Relaxed structures from a DFT study of the reaction Zn* + Al(C2H5)3(g) → [1 Al in Zn's place, with 1 C2H5 adsorbed]* + Zn(C2H5)2(g) at a top Zn atom (originally bonded to 3 O) on bare wurtzite ZnO(10-10)

They can include metastable forms and reference structures, such as a clean host or a free molecule. Learned potentials proposed many of the starting structures, and made any amorphous part.

A slab (AlC2H5O64Zn63), relaxed in r2SCAN+rVV10 with the first 64 atoms held:
135
Lattice="12.232 0 0 -5.4269 10.9622 0 0 0 30" pbc="T T F"
O 2.527 0.332 6
O 8.643 0.332 6
O 4.228 3.072 6
O 10.344 3.072 6
O -0.187 5.813 6
O 5.929 5.813 6
O 1.514 8.554 6
O 7.63 8.554 6
Zn 0.992 1.289 6.344
Zn 7.108 1.289 6.344
Zn 2.693 4.03 6.344
Zn 8.809 4.03 6.344
Zn -1.722 6.77 6.344
Zn 4.394 6.77 6.344
Zn -0.02 9.511 6.344
Zn 6.096 9.511 6.344
Zn 3.892 1.382 6.815
Zn 10.008 1.382 6.815
Zn -0.522 4.123 6.815
Zn 5.593 4.123 6.815
Zn 1.179 6.863 6.815
Zn 7.295 6.863 6.815
Zn -3.236 9.604 6.815
Zn 2.88 9.604 6.815
O 5.562 0.35 6.964
O 11.678 0.35 6.964
O 1.147 3.091 6.964
O 7.263 3.091 6.964
O 2.848 5.832 6.964
O 8.964 5.832 6.964
O -1.566 8.572 6.964
O 4.55 8.572 6.964
O 3.349 1.715 8.765
O 9.465 1.715 8.765
O -1.066 4.455 8.765
O 5.05 4.455 8.765
O 0.635 7.196 8.765
O 6.751 7.196 8.765
O -3.779 9.936 8.765
O 2.336 9.936 8.765
Zn 6.102 0.01 8.878
Zn 12.218 0.01 8.878
Zn 1.687 2.75 8.878
Zn 7.803 2.75 8.878
Zn 3.389 5.491 8.878
Zn 9.505 5.491 8.878
Zn -1.026 8.231 8.878
Zn 5.09 8.231 8.878
Zn 3.021 0.02 9.675
Zn 9.136 0.02 9.675
Zn 4.722 2.76 9.675
Zn 10.838 2.76 9.675
Zn 0.307 5.501 9.675
Zn 6.423 5.501 9.675
Zn 2.008 8.242 9.675
Zn 8.124 8.242 9.675
O 0.285 1.722 9.758
O 6.401 1.722 9.758
O 1.986 4.463 9.758
O 8.102 4.463 9.758
O -2.428 7.203 9.758
O 3.688 7.203 9.758
O -0.727 9.944 9.758
O 5.389 9.944 9.758
O 7.592 8.572 11.55
O 2.486 0.332 11.57
O 8.609 0.347 11.561
Zn 0.82 1.387 11.638
Zn 6.931 1.392 11.644
O 4.189 3.082 11.571
O 10.312 3.087 11.558
Zn 2.515 4.131 11.64
Zn 8.627 4.119 11.632
O -0.217 5.825 11.561
O 5.915 5.85 11.582
Zn -1.896 6.867 11.631
Zn 4.224 6.873 11.641
O 1.493 8.57 11.56
Zn -0.178 9.626 11.63
Zn 5.921 9.611 11.638
Zn 10.01 1.377 12.441
Zn -0.527 4.118 12.444
Zn 5.596 4.124 12.434
Zn 1.175 6.864 12.441
Zn 2.89 9.598 12.447
O 11.675 0.345 12.549
O 5.556 0.352 12.548
Zn 3.881 1.361 12.458
O 7.253 3.087 12.549
O 2.841 5.83 12.549
O 8.957 5.815 12.516
Zn 7.323 6.887 12.477
O -1.55 8.569 12.502
Zn -3.229 9.569 12.456
O 1.139 3.086 12.553
O 4.556 8.563 12.563
O 9.455 1.749 14.344
O 2.303 9.935 14.346
O 3.336 1.669 14.382
O -1.08 4.476 14.364
O 5.069 4.471 14.358
O 0.61 7.2 14.36
O 6.866 7.301 14.43
Zn -1.064 8.252 14.442
O -3.815 9.791 14.36
Zn 6.053 0.012 14.503
Zn 1.688 2.741 14.491
Zn 7.782 2.783 14.503
Zn 3.388 5.49 14.489
Zn 9.478 5.519 14.455
Zn 5.098 8.251 14.511
Zn 6.782 10.946 14.48
Zn -1.212 2.656 14.959
Zn 4.878 2.654 14.962
Zn 0.493 5.388 14.954
Zn 6.59 5.459 14.971
Zn 2.177 8.13 14.96
Zn 3.827 10.913 14.953
O -2.59 7.307 15.086
Zn -2.335 10.848 15.083
O 0.318 1.68 15.291
O 6.425 1.707 15.302
O 2.026 4.433 15.307
O 8.12 4.481 15.304
O 3.727 7.184 15.297
Al -4.052 8.236 15.301
O -0.739 9.92 15.3
O 5.366 9.965 15.291
H -3.961 10.93 16.912
C 7.827 8.793 17.156
H 6.766 8.985 17.337
H -2.524 9.922 17.306
C -3.6 10.063 17.489
H 8.125 7.994 17.845
H -3.68 10.371 18.537

A slab (AlC2H5O64Zn63), relaxed in r2SCAN+rVV10 with the first 64 atoms held:
135
Lattice="12.232 0 0 -5.4269 10.9622 0 0 0 30" pbc="T T F"
O 2.527 0.332 6
O 8.643 0.332 6
O 4.228 3.072 6
O 10.344 3.072 6
O -0.187 5.813 6
O 5.929 5.813 6
O 1.514 8.554 6
O 7.63 8.554 6
Zn 0.992 1.289 6.344
Zn 7.108 1.289 6.344
Zn 2.693 4.03 6.344
Zn 8.809 4.03 6.344
Zn -1.722 6.77 6.344
Zn 4.394 6.77 6.344
Zn -0.02 9.511 6.344
Zn 6.096 9.511 6.344
Zn 3.892 1.382 6.815
Zn 10.008 1.382 6.815
Zn -0.522 4.123 6.815
Zn 5.593 4.123 6.815
Zn 1.179 6.863 6.815
Zn 7.295 6.863 6.815
Zn -3.236 9.604 6.815
Zn 2.88 9.604 6.815
O 5.562 0.35 6.964
O 11.678 0.35 6.964
O 1.147 3.091 6.964
O 7.263 3.091 6.964
O 2.848 5.832 6.964
O 8.964 5.832 6.964
O -1.566 8.572 6.964
O 4.55 8.572 6.964
O 3.349 1.715 8.765
O 9.465 1.715 8.765
O -1.066 4.455 8.765
O 5.05 4.455 8.765
O 0.635 7.196 8.765
O 6.751 7.196 8.765
O -3.779 9.936 8.765
O 2.336 9.936 8.765
Zn 6.102 0.01 8.878
Zn 12.218 0.01 8.878
Zn 1.687 2.75 8.878
Zn 7.803 2.75 8.878
Zn 3.389 5.491 8.878
Zn 9.505 5.491 8.878
Zn -1.026 8.231 8.878
Zn 5.09 8.231 8.878
Zn 3.021 0.02 9.675
Zn 9.136 0.02 9.675
Zn 4.722 2.76 9.675
Zn 10.838 2.76 9.675
Zn 0.307 5.501 9.675
Zn 6.423 5.501 9.675
Zn 2.008 8.242 9.675
Zn 8.124 8.242 9.675
O 0.285 1.722 9.758
O 6.401 1.722 9.758
O 1.986 4.463 9.758
O 8.102 4.463 9.758
O -2.428 7.203 9.758
O 3.688 7.203 9.758
O -0.727 9.944 9.758
O 5.389 9.944 9.758
O 7.592 8.572 11.55
O 2.486 0.332 11.57
O 8.61 0.347 11.561
Zn 0.82 1.387 11.639
Zn 6.932 1.392 11.643
O 4.189 3.082 11.571
O 10.311 3.088 11.558
Zn 2.513 4.13 11.64
Zn 8.627 4.121 11.633
O -0.217 5.825 11.561
O 5.916 5.85 11.583
Zn -1.897 6.866 11.63
Zn 4.224 6.872 11.64
O 1.492 8.569 11.56
Zn -0.178 9.626 11.63
Zn 5.922 9.613 11.638
Zn 10.011 1.378 12.441
Zn -0.528 4.118 12.445
Zn 5.596 4.124 12.433
Zn 1.175 6.864 12.44
Zn 2.892 9.596 12.445
O 11.675 0.345 12.55
O 5.556 0.353 12.547
Zn 3.881 1.361 12.458
O 7.253 3.088 12.55
O 2.841 5.829 12.548
O 8.957 5.816 12.519
Zn 7.322 6.888 12.48
O -1.549 8.568 12.501
Zn -3.228 9.569 12.453
O 1.138 3.086 12.554
O 4.558 8.561 12.561
O 9.455 1.753 14.343
O 2.302 9.935 14.344
O 3.338 1.668 14.381
O -1.079 4.475 14.365
O 5.069 4.472 14.358
O 0.609 7.198 14.36
O 6.866 7.303 14.434
Zn -1.064 8.251 14.441
O -3.814 9.792 14.355
Zn 6.053 0.013 14.5
Zn 1.69 2.739 14.492
Zn 7.781 2.786 14.504
Zn 3.388 5.491 14.488
Zn 9.479 5.519 14.458
Zn 5.096 8.252 14.51
Zn 6.784 10.945 14.483
Zn 3.824 10.916 14.95
Zn -1.21 2.654 14.959
Zn 4.878 2.655 14.961
Zn 0.496 5.385 14.953
Zn 6.588 5.46 14.972
Zn 2.175 8.131 14.958
O -2.59 7.307 15.09
Zn -2.333 10.847 15.088
O 0.32 1.679 15.294
O 6.425 1.707 15.303
O 2.029 4.431 15.309
O 8.118 4.484 15.306
O 3.725 7.186 15.295
Al -4.05 8.24 15.3
O -0.737 9.918 15.297
O 5.362 9.967 15.287
H -3.753 10.905 16.893
C 7.832 8.819 17.149
H 6.786 9.098 17.297
H -2.434 9.783 17.382
C -3.499 10.017 17.504
H 8.042 8.003 17.85
H -3.621 10.363 18.536

A slab (AlC2H5O64Zn63), relaxed in r2SCAN+rVV10 with the first 64 atoms held:
135
Lattice="12.232 0 0 -5.4269 10.9622 0 0 0 30" pbc="T T F"
O 2.527 0.332 6
O 8.643 0.332 6
O 4.228 3.072 6
O 10.344 3.072 6
O -0.187 5.813 6
O 5.929 5.813 6
O 1.514 8.554 6
O 7.63 8.554 6
Zn 0.992 1.289 6.344
Zn 7.108 1.289 6.344
Zn 2.693 4.03 6.344
Zn 8.809 4.03 6.344
Zn -1.722 6.77 6.344
Zn 4.394 6.77 6.344
Zn -0.02 9.511 6.344
Zn 6.096 9.511 6.344
Zn 3.892 1.382 6.815
Zn 10.008 1.382 6.815
Zn -0.522 4.123 6.815
Zn 5.593 4.123 6.815
Zn 1.179 6.863 6.815
Zn 7.295 6.863 6.815
Zn -3.236 9.604 6.815
Zn 2.88 9.604 6.815
O 5.562 0.35 6.964
O 11.678 0.35 6.964
O 1.147 3.091 6.964
O 7.263 3.091 6.964
O 2.848 5.832 6.964
O 8.964 5.832 6.964
O -1.566 8.572 6.964
O 4.55 8.572 6.964
O 3.349 1.715 8.765
O 9.465 1.715 8.765
O -1.066 4.455 8.765
O 5.05 4.455 8.765
O 0.635 7.196 8.765
O 6.751 7.196 8.765
O -3.779 9.936 8.765
O 2.336 9.936 8.765
Zn 6.102 0.01 8.878
Zn 12.218 0.01 8.878
Zn 1.687 2.75 8.878
Zn 7.803 2.75 8.878
Zn 3.389 5.491 8.878
Zn 9.505 5.491 8.878
Zn -1.026 8.231 8.878
Zn 5.09 8.231 8.878
Zn 3.021 0.02 9.675
Zn 9.136 0.02 9.675
Zn 4.722 2.76 9.675
Zn 10.838 2.76 9.675
Zn 0.307 5.501 9.675
Zn 6.423 5.501 9.675
Zn 2.008 8.242 9.675
Zn 8.124 8.242 9.675
O 0.285 1.722 9.758
O 6.401 1.722 9.758
O 1.986 4.463 9.758
O 8.102 4.463 9.758
O -2.428 7.203 9.758
O 3.688 7.203 9.758
O -0.727 9.944 9.758
O 5.389 9.944 9.758
O 2.485 0.321 11.581
O 8.613 0.347 11.563
Zn 0.823 1.387 11.637
Zn 6.934 1.39 11.643
O 4.192 3.09 11.567
O 10.314 3.084 11.559
Zn 2.514 4.134 11.64
Zn 8.629 4.113 11.63
O -0.217 5.829 11.561
O 5.916 5.849 11.579
Zn -1.897 6.872 11.633
Zn 4.225 6.869 11.638
O 1.488 8.571 11.559
O 7.592 8.574 11.553
Zn -0.182 9.626 11.63
Zn 5.919 9.613 11.639
Zn 3.889 1.367 12.436
Zn 10.017 1.374 12.444
Zn -0.527 4.12 12.442
Zn 5.601 4.127 12.436
Zn 1.177 6.864 12.442
Zn 2.888 9.595 12.444
O 1.139 3.088 12.55
O 7.253 3.085 12.55
O 2.842 5.831 12.55
O 8.959 5.81 12.508
Zn 7.326 6.883 12.475
O -1.556 8.577 12.508
Zn -3.244 9.561 12.479
O 11.684 0.344 12.551
O 5.557 0.352 12.55
O 4.552 8.56 12.553
O 9.456 1.751 14.345
O 2.303 9.931 14.346
O 3.341 1.685 14.359
O -1.076 4.473 14.362
O 5.074 4.476 14.358
Zn 9.478 5.509 14.448
O 0.618 7.2 14.363
O 6.867 7.299 14.415
Zn -1.054 8.246 14.447
O -3.821 9.784 14.422
Zn 6.062 0.012 14.506
Zn 1.687 2.747 14.489
Zn 7.782 2.783 14.505
Zn 3.39 5.491 14.489
Zn 5.101 8.242 14.495
Zn 6.787 10.957 14.492
Zn 3.825 10.913 14.946
Zn -1.212 2.656 14.965
Zn 4.884 2.662 14.958
Zn 0.494 5.387 14.957
Zn 6.591 5.465 14.983
Zn 2.186 8.128 14.966
Zn -2.299 10.848 14.983
O -2.584 7.3 15.055
O 0.323 1.688 15.298
O 6.424 1.707 15.304
O 2.03 4.435 15.308
O 8.12 4.48 15.305
O 3.736 7.182 15.3
Al -4.054 8.203 15.333
O -0.736 9.919 15.305
O 5.364 9.961 15.252
C 7.867 8.351 17.268
H 8.026 7.32 17.621
H 5.703 8.387 17.573
H 6.446 9.965 17.638
H -3.484 8.885 17.657
C 6.598 8.919 17.908
H 6.631 8.853 18.999
